Relaxed structures: ZnS0.3125Te0.6875/Zn0.9375Mg0.0625S0.3125Se0.6875 on GaAs(001)

Each layer is strained to the substrate's lattice, and an alloy is one quasirandom cell.

A superlattice of the two layers (MgS18Se15Te15Zn47), relaxed in r2SCAN:
96
Lattice="7.9917 0 0 0 7.9917 0 0 0 34.733" pbc="T T T"
Zn 3.975 3.986 0.724
Zn 7.99 3.965 0.705
Zn 0.14 0.035 0.884
Zn 3.852 0.017 0.887
Te 1.972 4.022 2.346
Te 6.002 4.029 2.347
S 1.981 7.972 2.357
Te 6.006 7.983 2.396
Zn 1.871 1.859 3.762
Zn 1.981 6.127 3.892
Zn 6.174 2.036 3.967
Zn 5.996 5.981 4.074
S 0.084 2.022 5.306
Te 3.956 2.015 5.308
S 0.052 6.003 5.301
S 3.935 5.978 5.292
Zn 0.026 0.017 6.565
Zn 0.142 4.025 6.683
Zn 3.977 7.83 6.688
Zn 3.841 4.148 6.806
S 1.964 4.038 8.225
Te 6.024 7.974 8.233
Te 6.015 4.022 8.262
Te 1.969 7.991 8.275
Zn 1.977 2.194 9.702
Zn 1.986 5.838 9.728
Zn 5.973 1.972 9.878
Zn 6.017 6.026 9.915
Te 0.037 1.988 11.457
Te 3.922 1.974 11.453
Te 0.066 6.015 11.455
Te 3.947 5.998 11.462
Zn 7.967 4.019 13.04
Zn 4.007 3.976 13.07
Zn 0.188 7.97 13.161
Zn 3.801 7.981 13.188
Te 6.012 7.953 14.629
Te 1.971 4.019 14.663
Te 6.009 4.023 14.697
S 1.969 7.95 14.688
Zn 1.837 1.85 16.078
Zn 6.187 1.971 16.242
Zn 1.983 6.11 16.231
Zn 5.982 6.01 16.384
S 0.061 1.975 17.628
Te 3.965 1.978 17.57
S 0.033 6.007 17.617
S 3.946 6.007 17.615
Zn 0.086 4.01 18.947
Zn 0.02 7.975 18.935
Zn 3.908 4.119 19.029
Zn 3.988 7.861 19.039
Se 6.01 3.994 20.338
S 1.981 4 20.38
Se 1.981 7.968 20.411
Se 6.02 7.974 20.381
Zn 2.008 2.051 21.749
Zn 2.029 5.914 21.746
Zn 6.001 1.994 21.796
Zn 5.962 5.974 21.775
S 0.021 1.987 23.078
S 3.99 1.986 23.068
Se 0.005 5.979 23.116
S 3.993 5.978 23.065
Zn 4.011 3.986 24.345
Zn 7.987 3.916 24.422
Zn 3.958 7.97 24.382
Zn 0.057 0.048 24.451
Se 5.986 0.015 25.818
Se 2.023 4.025 25.773
Se 5.981 3.978 25.817
S 2.023 7.936 25.751
Mg 2.001 1.917 27.185
Zn 2.009 6.046 27.167
Zn 6.001 5.987 27.235
Zn 5.981 2.007 27.275
Se 0.026 5.986 28.647
Se 3.985 5.994 28.648
Se 4.019 2.022 28.705
Se 7.96 2.014 28.712
Zn 4.01 0.007 30.063
Zn 0.052 4.016 30.15
Zn 3.951 4.013 30.131
Zn 7.977 7.977 30.08
Se 2.01 0.022 31.462
Se 5.98 0.007 31.496
S 2.014 3.996 31.487
Se 5.983 3.998 31.535
Zn 2.079 5.957 32.798
Zn 2 2.056 32.863
Zn 5.907 6.024 32.917
Zn 5.983 1.974 32.962
S 0.033 1.969 34.2
S 3.953 1.973 34.218
Se 0.037 6.037 34.161
S 3.951 6.027 34.23
